Relaxed structures: Pb3Cr on amorphous Al2O3

The learned potential PET-MAD made the oxide and the electrode by melting and quenching. DFT then relaxed the atoms toward forces of 0.1 eV/Å.

A periodic stack of oxide and electrode (Al58Cr12O87Pb35), relaxed in r2SCAN:
192
Lattice="10.5 0 0 0 10.5 0 0 0 28.5089" pbc="T T T"
O 8.203 2.809 0.134
O 0.112 7.105 0.294
O 8.143 8.725 0.324
O 3.676 0.115 0.449
O 5.736 7.112 0.355
Al 7.749 0.043 0.466
Al 0.885 3.444 0.45
O 8.343 6.218 0.514
Al 4.011 1.747 0.738
O 2.678 2.959 0.676
O 9.971 4.381 1.111
Al 4.437 6.179 1.074
O 1.104 9.865 1.059
Al 6.774 8.158 1.271
O 0.252 1.908 1.422
O 2.83 6.813 1.393
O 6.295 9.789 1.51
Al 9.777 6.061 1.67
Al 8.537 2.737 1.894
O 7.911 1.041 1.972
O 5.17 1.835 2.062
O 7.181 3.87 2.445
O 5.128 5.444 2.471
Al 6.271 0.506 2.775
Al 1.336 9.925 2.776
O 0.476 6.652 2.87
O 6.738 7.439 2.887
Al 2.164 6.944 2.999
Al 7.025 5.582 3.055
Al 0.315 1.711 3.21
Al 5.799 3.027 3.204
O 8.762 5.941 3.277
O 2.02 0.943 3.404
O 9.524 2.919 3.393
O 10.241 10.46 3.486
O 2.113 8.588 3.675
O 2.708 5.62 3.992
O 5.438 9.861 4.063
O 6.571 1.717 4.157
O 4.466 3.579 4.208
Al 4.532 5.377 4.158
Al 5.98 8.169 4.298
Al 9.989 6.585 4.369
O 6.4 5.174 4.684
O 4.64 7.094 4.769
O 0.74 2.382 5.039
Al 9.883 3.504 5.02
Al 9.948 9.914 5.142
Al 1.979 1.177 5.194
O 10.314 8.14 5.171
O 0.175 5.144 5.27
Al 1.827 8.636 5.513
Al 1.965 5.354 5.611
Al 4.713 10.471 5.615
O 3.644 1.411 5.719
O 6.975 8.248 5.726
Al 7.19 1.751 5.813
O 1.111 10.238 5.806
O 8.575 0.21 5.906
Al 4.269 3.097 5.915
O 8.376 3.199 5.876
O 3.571 9.185 6.07
Al 7.083 4.461 6.187
O 2.243 7.034 6.226
O 3.109 4.313 6.344
Al 4.007 7.482 6.42
O 5.96 3.083 6.471
O 6.154 0.389 6.56
Al 7.418 9.645 6.771
O 7.637 5.717 7.173
Al 6.863 7.233 7.386
O 5.134 7.081 7.596
O 7.574 8.649 8.147
Pb 1.071 1.308 9.038
Pb 3.855 2.756 9.289
Pb 1.253 8.31 10.018
Pb 5.873 0.638 10.335
Pb 8.851 2.132 10.383
Pb 9.909 5.221 10.448
Pb 4.852 8.081 10.587
Cr 2.963 0.039 10.669
Pb 6.133 4.69 10.663
Pb 9.078 9.536 11.321
Pb 2.788 5.23 11.47
Cr 0.998 2.958 11.62
Cr 1.479 0.378 11.754
Pb 3.754 2.098 12.467
Pb 2.884 8.7 12.868
Cr 5.077 6.03 13.05
Pb 10.462 7.021 12.973
Cr 9.839 1.326 13.113
Pb 8.255 3.84 13.145
Cr 0.489 3.899 13.076
Pb 6.921 0.923 13.379
Pb 7.107 7.944 13.393
Cr 5.604 4.467 13.493
Cr 0.445 9.729 13.891
Cr 1.095 1.562 13.999
Cr 8.856 9.795 14.503
Pb 2.821 4.584 14.758
Pb 4.468 7.433 15.444
Cr 9.512 1.172 15.487
Pb 3.213 10.485 15.568
Pb 5.112 2.578 15.666
Pb 10.077 4.432 15.836
Pb 1.331 7.416 16.04
Cr 0.309 10.117 16.033
Pb 6.849 5.339 16.198
Pb 8.757 7.883 16.593
Pb 7.052 10.39 17.065
Pb 1.348 2.128 17.243
Pb 8.075 2.756 17.661
Pb 4.086 4.647 17.946
Pb 5.481 7.624 18.254
Pb 2.487 9.319 18.425
Pb 4.433 1.397 18.471
Pb 1.081 5.301 18.62
Pb 9.892 10.482 18.764
Pb 8.369 5.792 19.1
Pb 10.082 2.888 20.13
O 1.536 6.365 21.068
O 9.14 7.718 21.104
O 4.318 4.845 21.408
O 7.412 4.933 21.372
O 5.581 2.216 21.707
O 6.156 7.338 21.712
Al 5.931 5.643 21.812
Al 0.1 7.07 21.808
O 6.702 9.643 21.927
Al 2.9 5.804 21.972
Al 7.779 8.224 22.056
Al 8.785 4.369 22.268
Al 6.103 0.722 22.431
Al 4.852 3.489 22.582
Al 5.151 8.601 22.602
O 3.542 7.37 22.736
O 10.025 5.589 22.777
O 4.472 10.284 22.878
O 0.706 8.147 23.119
O 2.249 4.761 23.366
O 5.499 5.045 23.515
O 8.396 3.652 23.748
O 8.4 7.974 23.768
O 6.89 1.123 23.878
O 3.989 2.59 23.866
Al 2.228 7.637 24.038
Al 3.71 0.723 24.119
Al 0.615 5.2 24.114
O 5.773 8.05 24.172
O 2.036 1.259 24.509
Al 2.33 3.181 24.512
Al 7.636 2.436 24.642
Al 5.151 6.427 24.59
Al 10.008 8.002 24.644
O 0.654 3.636 24.913
O 0.841 6.718 25.007
O 2.586 9.171 25.006
Al 7.314 7.997 25.241
O 10.239 9.759 25.233
O 3.55 6.784 25.255
Al 1.358 10.418 25.453
O 4.587 0.797 25.666
O 8.979 1.789 25.67
Al 4.706 2.542 25.923
O 6.417 2.903 25.89
O 6.35 6.516 25.944
O 7.364 9.704 25.867
O 3.225 3.521 26.042
Al 8.893 0.077 26.14
Al 10.04 3.149 26.204
O 8.935 7.652 26.219
Al 3.565 8.223 26.242
Al 5.829 10.329 26.548
O 9.31 4.592 26.743
O 4.96 8.904 26.868
O 1.487 0.108 27.183
O 0.471 2.457 27.532
Al 5.914 5.945 27.513
O 2.464 8.054 27.619
Al 6.643 2.72 27.721
O 6.628 0.854 27.772
O 4.758 2.67 27.831
Al 3.228 3.98 27.769
O 9.267 0.212 27.887
O 6.733 4.525 27.942
O 4.243 5.416 27.993
Al 9.098 7.518 27.96
O 1.695 4.92 28.093
Al 8.512 4.554 28.254
Al 0.319 0.843 28.429
Al 1.738 6.638 28.401
Al 2.401 9.682 28.382

A periodic stack of oxide and electrode (Al58Cr12O87Pb35), relaxed in r2SCAN:
192
Lattice="10.5 0 0 0 10.5 0 0 0 28.2748" pbc="T T T"
O 9.384 1.276 0.052
O 1.804 2.025 0.33
O 6.6 2.775 0.305
O 6.284 7.842 0.587
Al 1.606 8.225 0.798
O 1.627 10.05 0.768
Al 7.723 1.503 0.866
O 3.554 8.286 1.025
Al 10.249 10.218 1.003
O 4.571 3.935 1.12
Al 6.403 4.45 1.18
O 10.245 3.436 1.274
Al 0.858 4.92 1.338
O 1.688 6.614 1.579
O 10.436 8.526 1.71
Al 1.852 1.047 1.758
O 9.81 5.642 2.046
Al 6.629 7.513 2.334
O 8.095 0.911 2.431
O 6.091 5.852 2.355
O 0.277 0.741 2.507
O 7.423 3.875 2.501
Al 9.157 4.054 2.522
Al 3.599 3.581 2.552
O 2.087 4.485 2.719
Al 3.914 8.476 2.734
O 3.132 1.815 2.826
Al 9.896 7.238 2.757
O 5.615 8.749 3.139
Al 2.088 6.192 3.231
O 8.19 7.612 3.174
Al 9.398 1.224 3.53
O 3.551 7.018 3.694
O 3.06 9.709 3.678
O 9.497 2.989 3.909
O 4.612 4.028 3.943
Al 6.485 4.798 3.925
O 0.648 6.83 4.005
Al 3.624 0.828 4.21
O 8.371 5.366 4.586
O 5.35 0.71 4.696
Al 5.835 9.478 4.813
O 6.164 6.404 4.904
Al 7.872 7.086 4.956
O 9.261 0.4 5.087
O 6.887 3.427 5.142
Al 8.648 3.783 5.288
Al 4.507 6.859 5.275
Al 3.748 4.046 5.534
O 7.295 8.848 5.462
Al 2.783 9.237 5.546
O 2.187 3.209 5.586
O 4.48 8.616 5.665
O 2.813 0.508 5.795
Al 6.035 2.042 5.844
Al 0.49 6.91 5.811
O 9.378 7.68 5.814
O 3.696 5.634 6.112
O 1.645 8.166 6.135
Al 8.913 9.375 6.065
O 4.464 2.649 6.436
O 0.405 5.292 6.397
O 9.569 2.916 6.546
Al 0.76 3.639 6.67
Al 8.921 1.249 6.76
O 7.197 1.333 6.843
Al 2.81 1.946 6.854
O 9.321 10.231 7.519
O 1.469 2.481 7.83
Pb 6.298 4.66 8.91
Pb 2.176 5.188 9.61
Pb 4.285 1.233 9.703
Pb 6.39 7.618 9.653
Pb 7.233 0.376 9.893
Pb 0.569 9.484 10.088
Pb 9.681 6.267 10.227
Pb 1.123 2.037 10.258
Pb 8.646 3.18 10.467
Pb 3.314 7.887 10.81
Cr 4.491 5.033 11.082
Cr 5.779 2.971 11.255
Cr 3.379 3.275 11.423
Pb 8.649 8.842 12.002
Pb 7.105 5.602 12.164
Cr 2.868 5.429 12.569
Pb 5.599 9.322 12.584
Pb 2.563 0.307 12.695
Cr 5.068 1.741 12.74
Pb 0.45 3.992 13.107
Pb 0.92 7.421 13.114
Pb 7.696 1.711 13.199
Cr 4.911 4.122 13.376
Cr 4.386 6.545 13.462
Cr 3.184 2.989 13.91
Pb 10.367 0.159 14.215
Cr 2.781 5.131 14.973
Cr 5.551 3.063 15.178
Pb 7.682 4.845 15.398
Pb 3.058 8.047 15.401
Pb 4.428 0.539 15.498
Cr 4.709 5.493 15.58
Pb 6.432 7.908 15.624
Pb 0.926 2.599 15.985
Pb 0.127 6.215 16.122
Cr 3.747 3.206 16.211
Pb 7.878 1.502 16.586
Pb 9.24 8.994 16.853
Pb 2.541 4.984 17.939
Pb 1.813 9.079 17.937
Pb 5.928 3.699 18.024
Pb 5.854 10.052 18.106
Pb 9.486 3.754 18.17
Pb 3.101 1.475 18.274
Pb 4.574 7.275 18.338
Pb 7.683 6.471 18.44
Pb 0.338 6.657 19.36
Al 2.804 0.94 21.147
O 4.152 2.213 21.2
O 7.269 8.836 21.221
O 7.057 1.302 21.346
O 1.651 10.171 21.349
O 9.505 3.736 21.578
O 4.158 4.867 21.646
O 9.465 0.969 21.662
O 1.768 2.417 21.704
Al 8.433 2.404 21.856
Al 8.088 10.236 21.855
O 4.265 10.396 21.925
Al 5.408 1.292 21.979
Al 3.222 3.485 22.052
Al 0.237 10.404 22.245
Al 0.541 3.535 22.345
Al 6.869 7.566 22.288
O 5.038 7.578 22.373
O 6.797 5.713 22.63
O 9.569 9.133 22.601
O 1.727 4.792 22.715
Al 4.988 5.841 22.702
Al 4.158 8.998 22.946
O 7.871 2.941 23.52
O 7.714 0.001 23.611
O 5.6 1.811 23.629
Al 7.704 4.705 23.82
O 3.456 3.304 23.914
O 7.46 7.847 23.931
O 0.59 0.334 24.001
O 0.183 3.104 24.096
O 2.729 8.944 24.06
Al 2.715 4.883 24.152
Al 8.756 9.078 24.202
O 4.27 5.786 24.387
O 5.102 9.326 24.447
Al 7.221 1.476 24.498
O 9.118 5.303 24.721
Al 1.23 9.425 24.846
Al 10.438 1.627 25.003
Al 4.577 2.362 24.983
Al 0.03 4.431 25.241
Al 6.418 8.48 25.21
O 10.259 8.508 25.159
O 6.79 4.817 25.392
O 1.596 5.296 25.474
Al 3.678 9.794 25.469
O 3.514 1.078 25.57
O 8.818 1.222 25.589
O 7.79 9.291 25.941
O 6.096 1.493 25.95
Al 5.136 5.452 25.959
O 0.91 1.918 26.419
O 4.579 3.733 26.405
O 6 7.154 26.361
O 2.06 9.851 26.357
Al 8.279 5.008 26.463
O 9.669 3.907 26.753
Al 10.076 7.975 26.835
O 4.737 9.364 26.936
Al 8.524 0.103 26.987
O 8.818 6.751 27.023
Al 2.39 1.072 27.088
Al 2.091 5.906 27.113
O 3.825 6.372 27.169
Al 5.565 0.422 27.252
O 1.157 7.423 27.459
Al 7.217 7 27.66
O 9.679 9.43 27.721
Al 0.225 2.8 27.925
Al 4.634 7.856 27.908
O 4.214 1.306 28.004
Al 4.897 2.922 27.963
O 1.435 4.588 28.013
O 7.082 5.266 27.986
O 7.077 0.196 28.103

A periodic stack of oxide and electrode (Al58Cr12O87Pb35), relaxed in r2SCAN:
192
Lattice="10.5 0 0 0 10.5 0 0 0 28.5691" pbc="T T T"
O 8.975 8.913 0.019
O 0.829 0.419 0.279
O 6.64 0.515 0.35
O 8.86 2.245 0.446
O 6.385 7.905 0.432
Al 7.137 6.36 0.711
Al 7.286 9.368 0.665
Al 10.062 7.699 0.78
Al 10.372 1.595 1.041
Al 4.088 6.48 1.342
Al 2.964 1.971 1.465
O 5.67 5.533 1.474
Al 2.56 9.229 1.506
O 8.687 6.881 1.637
Al 7.721 1.371 1.745
O 1.069 8.117 1.77
O 1.255 2.382 2.034
O 3.914 3.302 2.11
O 3.838 8.107 2.246
O 3.006 0.343 2.26
O 6.703 2.646 2.315
O 7.552 10.041 2.332
O 2.798 5.697 2.358
Al 5.635 3.966 2.478
O 9.492 1.226 2.571
Al 1.612 6.858 3.02
Al 8.84 6.451 3.317
Al 0.305 1.83 3.533
Al 3.165 4.207 3.479
O 0.092 6.038 3.462
O 7.822 5.125 3.787
O 4.837 4.698 3.949
Al 7.433 9.398 3.937
Al 2.964 0.717 4.019
O 8.66 8.046 4.149
Al 4.171 8.237 4.087
O 2.284 7.845 4.332
O 6.031 8.359 4.272
O 1.226 0.556 4.434
O 3.273 2.417 4.443
O 10.381 3.173 4.534
O 2.059 4.915 4.72
O 3.956 9.957 4.702
Al 0.268 4.901 4.882
O 7.428 0.18 5.229
Al 7.876 4.835 5.514
O 4.415 7.024 5.512
Al 4.959 5.318 5.571
O 5.962 2.888 5.655
O 9.391 5.903 5.744
Al 9.18 7.699 5.819
Al 4.282 2.616 5.95
Al 6.074 7.661 5.984
O 0.129 8.656 6.002
Al 1.812 7.922 6.058
Al 0.796 10.343 6.075
Al 7.253 1.874 6.186
O 6.543 5.845 6.158
Al 10.144 2.773 6.327
O 8.429 3.26 6.251
Al 3.992 10.107 6.523
O 3.872 4.285 6.563
Al 2.232 4.931 6.56
O 7.733 8.28 6.644
O 10.4 1.139 6.715
O 0.696 4.106 6.703
O 2.317 9.522 6.691
O 3.927 1.255 6.905
O 5.436 9.158 6.915
Al 7.069 9.932 6.894
O 1.906 6.537 7.012
O 7.246 0.94 7.657
Pb 1.805 1.962 9.509
Pb 0.32 5.034 9.745
Pb 10.188 9.603 9.742
Pb 8.287 7.04 10.067
Pb 2.249 7.797 10.152
Pb 9.062 2.581 10.361
Pb 3.444 4.647 10.476
Pb 6.598 4.581 11.025
Cr 7.984 0.214 11.28
Pb 5.546 1.699 11.508
Pb 5.839 8.795 11.719
Pb 2.777 10.427 11.684
Cr 10.107 0.416 12.234
Cr 8.729 8.769 12.156
Pb 1.673 2.978 12.527
Cr 0.408 8.868 12.486
Pb 9.543 4.988 12.663
Pb 1.998 6.436 12.915
Cr 7.673 6.956 13.091
Cr 7.578 0.311 13.284
Pb 5.068 5.82 13.498
Cr 9.807 7.516 14.109
Cr 7.436 8.664 14.345
Cr 9.579 9.953 14.309
Pb 4.811 0.127 14.498
Pb 6.423 2.947 14.527
Pb 9.524 2.339 14.552
Pb 1.782 9.022 15.122
Pb 2.341 1.936 15.636
Pb 7.806 6.231 15.813
Pb 0.706 5.874 15.965
Pb 4.885 7.829 16.037
Cr 9.656 8.582 16.128
Pb 3.955 4.731 16.342
Pb 7.544 10.496 16.436
Cr 0.046 0.427 16.545
Pb 5.141 1.983 17.495
Cr 10.2 10.446 18.226
Pb 8.516 2.191 18.304
Pb 1.102 2.708 18.479
Pb 9.327 5.158 18.496
Pb 2.414 10.455 18.527
Pb 0.642 7.752 18.679
Pb 5.164 9.325 18.707
Pb 8.187 8.654 18.917
Pb 3.51 6.785 19.218
Pb 6.522 5.982 19.344
Al 8.922 10.164 21.294
O 0.149 9.335 21.487
O 7.53 0.822 21.737
O 9.883 1.131 21.731
O 7.141 6.322 21.736
Al 8.582 2.35 21.813
O 3.348 7.076 21.758
O 2.823 10.291 21.828
O 5.001 1.67 21.909
O 7.293 3.628 21.867
O 1.738 2.103 22.022
O 4.179 4.295 22.011
O 5.493 9.098 22.035
Al 0.964 0.314 22.145
O 9.898 6.346 22.181
Al 3.645 8.742 22.247
Al 5.589 3.364 22.331
O 9.682 3.705 22.274
Al 8.46 5.189 22.339
Al 6.027 0.29 22.436
Al 3.319 1.443 22.364
Al 6.826 7.888 22.444
O 8.364 8.798 22.432
Al 10.03 8.05 22.478
Al 3.24 5.575 22.72
Al 0.84 3.4 22.851
O 1.542 5.034 23.14
O 1.032 10.482 23.895
Al 0.11 6.013 23.952
O 0.474 7.787 23.981
O 3.365 8.532 23.97
O 3.356 1.594 24.125
O 5.718 3.215 24.106
O 8.645 5.592 24.124
O 6.364 7.593 24.147
O 5.844 0.327 24.18
O 4.094 5.812 24.338
O 0.769 2.798 24.514
Al 4.602 7.492 24.735
Al 1.615 8.913 24.931
Al 1.791 1.22 24.961
Al 4.917 1.81 24.975
Al 7.465 6.481 25.122
Al 5.101 4.53 25.172
O 0.429 5.514 25.712
Al 6.039 9.917 25.744
O 6.248 5.562 25.888
O 2.418 10.27 25.922
O 4.203 3.267 26.022
Al 0.636 3.634 26.11
O 2.339 7.543 26.169
O 4.937 8.497 26.203
O 7.641 9.671 26.24
O 8.661 7.116 26.3
O 5.253 0.839 26.468
O 0.21 9.285 26.476
O 1.569 2.039 26.642
Al 9.034 8.84 26.757
O 9.546 3.845 26.896
Al 9.484 5.695 27.061
Al 2.993 2.963 27.202
Al 1.75 6.171 27.154
O 1.985 4.403 27.283
Al 3.575 8.182 27.289
Al 1.443 10.242 27.384
O 6.526 3.025 27.72
Al 5.612 1.619 27.991
Al 8.139 3.491 27.963
O 0.221 6.556 28.123
O 8.104 5.274 28.271
O 3.394 6.696 28.291
O 2.797 9.354 28.348
O 3.781 1.981 28.46

A periodic stack of oxide and electrode (Al58Cr12O87Pb35), relaxed in r2SCAN:
192
Lattice="10.5 0 0 0 10.5 0 0 0 28.1036" pbc="T T T"
O 8.008 0.493 0.207
O 7.86 3.063 0.487
Al 4.665 5.293 0.464
Al 7.415 7.193 0.603
O 5.109 3.531 0.708
O 5.654 6.678 0.743
O 2.943 5.461 0.956
O 4.356 0.869 1.087
O 3.507 8.658 1.076
Al 1.867 7.764 1.226
O 0.42 6.551 1.28
Al 2.706 10.336 1.25
Al 0.524 2.264 1.371
O 6.76 8.694 1.595
Al 6.665 3.333 1.693
Al 8.274 0.887 1.861
O 1.358 3.678 1.873
Al 5.06 8.186 1.909
O 1.929 1.296 1.959
O 1.225 9.316 1.974
O 8.171 6.84 2.275
O 9.646 1.917 2.426
O 6.745 1.636 2.491
Al 1.913 5.273 2.497
O 8.969 9.906 2.54
Al 5.139 0.901 2.677
Al 9.844 6.439 2.704
O 6.491 4.599 2.825
O 2.332 7.018 2.861
Al 7.953 8.53 2.917
Al 2.508 2.656 3.096
O 4.993 9.71 3.092
O 4.967 7.157 3.439
Al 0.1 9.422 3.38
O 3.085 4.337 3.532
O 4.085 1.902 3.674
O 0.347 5.343 3.651
O 9.701 7.893 3.815
Al 6.205 5.929 3.886
Al 10.103 1.824 4.121
O 1.263 2.341 4.339
Al 3.092 7.485 4.383
O 10.253 0.137 4.634
O 7.272 8.59 4.592
Al 5.615 9.3 4.714
O 1.643 8.672 4.944
O 8.768 2.4 5.101
O 7.648 6.03 5.074
Al 3.672 4.699 5.169
O 5.802 0.497 5.274
O 5.323 5.255 5.345
Al 0.793 5.37 5.375
O 2.521 6.052 5.425
Al 8.738 7.494 5.419
O 4.126 8.643 5.449
Al 4.473 1.859 5.48
Al 7.217 1.556 5.769
O 6.053 2.865 5.838
O 2.977 0.838 6.005
O 3.331 3.224 6.034
Al 6.871 4.51 5.987
Al 1.731 2.315 6.093
O 10.298 6.612 6.074
Al 2.775 9.623 6.068
O 0.614 3.893 6.295
Al 9.648 0.129 6.375
Al 0.667 8.098 6.459
O 9.564 8.862 6.462
O 0.219 1.524 6.824
Al 9.57 3.055 6.753
O 8.115 0.682 6.922
O 8.178 4.081 7.029
O 1.871 8.945 7.436
Cr 2.768 9.272 9.214
Pb 4.393 1.249 9.354
Pb 1.452 6.01 9.418
Pb 8.151 6.28 9.499
Pb 5.282 8.039 9.53
Pb 8.829 3.079 9.678
Pb 7.372 0.016 9.876
Pb 5.118 4.685 10.072
Pb 0.175 0.284 10.152
Pb 1.954 3.148 10.593
Cr 2.315 8.415 10.578
Cr 6.346 2.453 11.195
Pb 10.061 7.883 11.259
Cr 7.485 4.154 11.808
Pb 3.055 0.055 12.003
Pb 10.302 4.88 12.094
Cr 4.387 2.529 12.211
Pb 3.426 6.42 12.22
Pb 6.74 6.981 12.237
Pb 8.978 1.405 12.617
Pb 6.046 10.451 12.839
Cr 5.472 4.351 12.989
Cr 6.645 2.596 13.575
Pb 1.439 2.105 13.73
Cr 3.304 4.156 13.921
Pb 0.257 9.49 13.893
Cr 4.555 2.171 14.597
Pb 7.903 4.844 14.762
Pb 4.909 8.074 14.955
Pb 1.143 5.908 15.053
Cr 5.374 3.791 15.639
Cr 3.821 5.401 15.683
Pb 7.157 1.323 15.929
Cr 2.902 3.37 15.917
Pb 3.026 0.158 16.053
Pb 7.871 8.521 16.294
Pb 10.295 2.868 16.455
Pb 0.515 8.892 17.159
Pb 6.08 6.127 17.489
Pb 3.29 7.605 17.747
Pb 9.518 5.986 17.772
Pb 4.656 2.317 18.018
Pb 1.962 4.83 18.131
Pb 5.569 9.748 18.11
Pb 7.506 3.496 18.217
Pb 8.869 0.436 18.454
Pb 1.605 1.467 18.473
O 9.348 6.279 20.423
O 10.363 0.853 21.073
Al 10.046 7.552 21.404
Al 8.856 5.047 21.549
O 1.067 8.544 21.473
O 2.783 0.54 21.573
Al 1.131 10.343 21.605
O 7.659 2.051 21.675
O 9.996 3.675 21.808
Al 9.348 1.946 21.906
O 7.152 4.752 21.852
O 4.775 3.203 21.999
Al 3.383 2.065 22.138
O 8.891 8.53 22.209
Al 6.522 3.154 22.3
O 2.404 3.554 22.432
O 0.664 6.242 22.36
O 6.109 7.607 22.362
Al 0.91 4.434 22.587
O 3.262 6.172 22.819
Al 1.966 7.499 22.76
O 3.41 8.607 22.944
Al 3.948 4.531 22.997
Al 7.389 8.745 23.033
Al 7.042 6.186 23.127
O 8.822 5.872 23.203
Al 4.613 7.314 23.331
O 1.238 10.496 23.417
Al 3.021 10.213 23.543
O 5.499 5.44 23.633
O 6.884 10.253 23.627
O 3.857 1.278 23.732
O 9.323 1.452 23.686
O 6.445 2.523 24.077
Al 7.621 1.159 24.225
Al 10.268 6.335 24.207
O 0.54 4.667 24.29
O 7.357 7.597 24.441
O 1.041 7.675 24.418
Al 0.206 0.802 24.55
O 4.067 3.883 24.713
Al 4.815 2.299 24.796
O 4.743 7.211 25.174
O 2.975 9.615 25.294
O 0.895 2.208 25.449
Al 4.95 5.388 25.435
Al 0.157 3.812 25.751
Al 1.416 8.759 25.841
O 9.618 6.246 25.853
Al 6.355 7.712 25.883
O 7.902 0.922 25.988
O 0.446 10.284 25.988
O 8.947 3.587 26.224
O 6.585 5.679 26.2
O 4.675 1.51 26.408
Al 8.255 5.243 26.527
O 5.632 9.491 26.514
Al 4.058 10.261 26.506
Al 1.307 1.242 26.921
O 3.997 5.09 26.925
Al 7.289 10.02 27.05
O 0.846 4.825 27.086
O 7.575 8.237 27.18
Al 8.574 2.063 27.337
O 1.22 7.77 27.367
Al 10.447 6.405 27.541
O 2.566 0.109 27.568
O 2.558 2.719 27.603
Al 2.447 4.486 27.629
O 10.409 1.824 27.894
Al 4.201 2.191 28.014
O 8.677 6.003 28.069

A periodic stack of oxide and electrode (Al58Cr12O87Pb35), relaxed in r2SCAN:
192
Lattice="10.5 0 0 0 10.5 0 0 0 27.5472" pbc="T T T"
O 7.554 8.37 0.013
Al 9.877 3.301 0.37
O 1.904 5.914 0.499
O 6.906 5.638 0.634
Al 0.256 6.324 0.65
O 1.169 3.189 1.014
O 4.268 1.633 1.125
O 9.076 1.852 1.16
O 4.094 4.539 1.163
O 6.504 3.139 1.304
O 9.826 4.915 1.271
O 2.464 9.526 1.31
O 6.673 0.155 1.367
Al 4.889 10.334 1.412
Al 9.943 0.313 1.548
Al 7.4 1.696 1.71
Al 7.263 8.958 1.71
Al 2.806 5.507 1.918
O 0.254 7.663 1.864
O 5.484 8.565 1.89
Al 4.841 3.099 1.951
O 0.858 0.998 2.263
O 8.938 9.569 2.35
Al 6.95 5.851 2.394
Al 1.807 8.307 2.397
O 7.775 7.412 2.599
Al 1.337 2.844 2.748
O 3.076 7.135 2.653
Al 2.429 0.318 2.821
Al 9.546 4.686 3.012
Al 9.412 7.86 3.135
O 4.197 10.465 3.104
O 7.827 4.551 3.217
Al 4.717 7.615 3.185
O 2.098 4.608 3.28
O 5.461 6.013 3.317
O 7.429 1.797 3.428
O 2.637 1.966 3.561
O 10.299 3.221 3.593
O 5.299 3.379 3.638
O 1.576 9.458 3.743
O 9.868 6.171 3.756
Al 7.077 3.361 4.331
Al 4.841 4.751 4.735
O 4.798 8.481 4.715
O 9.852 8.289 4.842
Al 4.87 10.259 4.76
O 9.658 0.541 4.86
Al 7.901 0.902 4.876
Al 10.063 2.301 5.132
Al 2.31 5.111 5.096
Al 0.348 9.706 5.086
O 6.465 0.117 5.297
Al 2.766 2.154 5.328
O 3.778 6.139 5.279
O 8.332 2.595 5.523
O 3.443 3.761 5.515
Al 10.038 6.574 5.485
O 6.388 4.511 5.59
O 3.592 0.598 5.761
O 1.115 2.363 5.83
O 1.02 5.835 5.902
Al 4.5 7.51 6.201
O 8.726 6.067 6.449
Al 7.093 5.74 6.639
O 1.142 9.82 6.572
O 5.911 6.898 6.98
Al 2.765 10.037 7.042
O 3.701 8.619 7.243
Pb 10.198 1.276 8.576
Pb 0.07 4.357 8.823
Pb 5.829 0.847 8.879
Pb 2.691 1.883 8.868
Pb 5.167 4.155 8.982
Cr 7.856 2.902 9.26
Pb 5.325 8.1 9.754
Pb 7.889 5.692 10.099
Pb 2.652 6.214 10.48
Pb 8.248 0.148 10.617
Pb 2.425 9.519 10.553
Cr 6.77 2.849 11.008
Cr 8.947 2.978 10.986
Pb 10.171 8.096 11.259
Pb 0.974 1.593 11.73
Pb 3.564 3.388 11.655
Pb 5.048 0.578 12.069
Pb 0.035 4.962 12.08
Pb 7.015 8.288 12.514
Pb 6.31 4.906 12.73
Pb 3.709 7.637 13.034
Pb 7.928 1.917 13.453
Pb 10.284 9.306 14.21
Pb 3.293 4.845 14.552
Cr 6.133 10.262 14.591
Cr 6.371 6.695 14.825
Pb 9.226 6.228 14.958
Cr 5.063 8.623 15.141
Pb 0.717 1.887 15.349
Cr 7.605 8.582 15.265
Pb 4.014 1.366 15.403
Cr 8.373 0.42 15.78
Cr 6.864 1.53 16.037
Pb 2.451 8.981 16.044
Pb 6.813 4.279 16.197
Cr 6.926 7.14 16.779
Pb 0.897 5.234 16.917
Cr 3.013 3.386 17.127
Pb 4.282 6.327 17.156
Pb 9.289 8.902 17.525
Pb 5.879 9.703 17.589
Pb 9.285 2.058 17.832
Pb 1.926 0.984 18.188
Pb 5.5 2.355 18.4
Pb 8.544 5.662 18.442
Cr 3.348 4.104 18.595
Pb 1.575 8.359 18.907
O 2.319 3.762 20.281
O 3.59 8.414 20.666
Al 1.481 2.38 21.043
Al 8.607 4.157 20.984
O 6.986 4.804 20.965
O 6.684 9.939 21.008
O 8.14 2.365 21.198
O 9.282 8.064 21.184
Al 5.108 9.015 21.247
O 10.432 3.318 21.324
Al 2.344 5.197 21.289
O 6.147 7.504 21.315
O 1.491 6.776 21.424
Al 7.665 8.473 21.512
O 0.5 0.902 21.577
Al 5.769 5.783 21.65
Al 7.034 1.065 21.742
O 4.017 5.466 21.757
Al 9.568 1.792 22.144
O 9.491 5.394 22.127
Al 10.293 6.989 22.063
Al 2.801 7.976 22.173
O 5.632 1.624 22.501
O 2.626 1.735 22.485
O 8.482 0.451 22.735
O 4.479 9.525 22.792
Al 1.526 0.38 22.906
O 1.793 4.609 22.93
O 1.666 9.125 22.88
Al 0.044 4.282 23.096
Al 4.186 2.017 23.32
O 7.589 8.435 23.313
O 6.099 5.771 23.479
O 10.01 2.669 23.639
O 3.256 7.055 23.623
Al 3.32 5.211 23.686
O 4.414 3.719 23.814
O 0.001 7.281 23.884
Al 8.28 9.9 24.124
Al 6.558 7.323 24.186
O 7.389 3.129 24.444
Al 6.014 4.23 24.402
Al 5.073 9.945 24.363
O 0.762 0.156 24.507
Al 0.863 8.792 24.489
O 9.844 4.841 24.747
O 4.234 0.984 24.839
O 6.724 10.472 24.762
O 5.237 8.235 24.957
Al 9.437 6.481 25.148
Al 9.198 3.179 25.174
O 9.429 9.08 25.199
Al 7.139 1.577 25.323
O 3.17 5.535 25.444
Al 3.661 7.309 25.432
O 8.851 1.24 25.503
O 7.618 6.739 25.497
O 2.266 8.569 25.802
Al 0.036 0.782 26.028
O 5.723 4.598 26.117
O 0.22 2.654 26.344
O 6.148 2.086 26.616
O 3.423 3.081 26.588
Al 4.465 1.546 26.7
O 1.802 0.8 26.812
O 8.507 3.702 26.816
O 9.984 7.07 26.784
Al 4.05 4.919 26.851
O 4.692 6.792 26.938
Al 9.163 8.683 26.893
Al 6.497 6.933 27.03
Al 1.866 2.539 27.096
Al 2.647 9.784 27.105
O 4.361 10.226 27.155
Al 6.845 3.935 27.32
O 10.067 10.113 27.447
